Relaxed point defects in LaVO4 (I41/a)

Each is one defect in a periodic cell, named by the atoms that it adds and removes. Nearby atoms may have rearranged, and its site needn't be the most stable one. Unless it was free, the lattice is the bulk crystal's, which may come from another functional.

One O vacancy (La10O39V10, net moment 2 μB), relaxed in r2SCAN+rVV10:
59
Lattice="7.774 2.5913 -5.9526 -2.5913 7.774 -5.9526 -2.5913 7.774 5.9526" pbc="T T T"
O 3.458 10.354 -8.384
La 0.047 9 -7.404
V 2.674 11.582 -7.446
La 5.22 8.945 -7.337
O 3.982 7.011 -6.517
O 1.458 10.854 -6.494
O 3.899 12.251 -6.459
O 6.708 5.512 -6.339
O 6.493 3.033 -5.389
O 3.901 4.466 -5.363
O 1.396 8.28 -5.388
O -1.137 9.622 -5.277
O 3.968 9.572 -5.289
O 1.372 13.563 -5.297
La 0.085 6.348 -4.49
La 0.026 11.618 -4.482
V 2.638 3.788 -4.426
La 5.112 6.479 -4.367
V 2.604 9.002 -4.418
V 2.667 14.24 -4.41
O 1.947 10.332 -3.552
O -3.316 10.488 -3.588
O 2.094 15.649 -3.578
O 3.363 2.543 -3.487
O 1.942 5.089 -3.525
O -1.843 12.969 -3.472
O 3.187 7.734 -3.423
O 3.334 13.017 -3.401
O 0.474 7.773 -2.514
O 0.784 2.452 -2.434
O 5.871 7.782 -2.399
O -0.654 10.342 -2.359
O 0.712 12.931 -2.427
O -0.565 15.489 -2.368
O 4.527 5.121 -2.337
O -0.627 5.231 -2.345
O 4.513 10.303 -2.345
V 0.101 3.816 -1.569
V -0.032 9.026 -1.47
La -2.607 11.572 -1.528
La 2.557 11.565 -1.468
V 0.048 14.17 -1.466
La 2.554 6.395 -1.425
V 5.192 9.018 -1.426
O 1.444 4.467 -0.566
O -1.325 8.337 -0.561
O 1.332 9.595 -0.589
O 3.939 8.28 -0.528
O -1.236 13.489 -0.549
O -3.874 14.839 -0.49
O -1.223 5.671 0.596
O 1.29 7.088 0.576
O -1.202 10.884 0.581
O -3.81 12.214 0.577
V -0.278 1.803 0.892
V 0.03 6.407 1.521
La -2.573 9.012 1.547
La 2.638 8.996 1.514
O -0.64 7.698 2.432
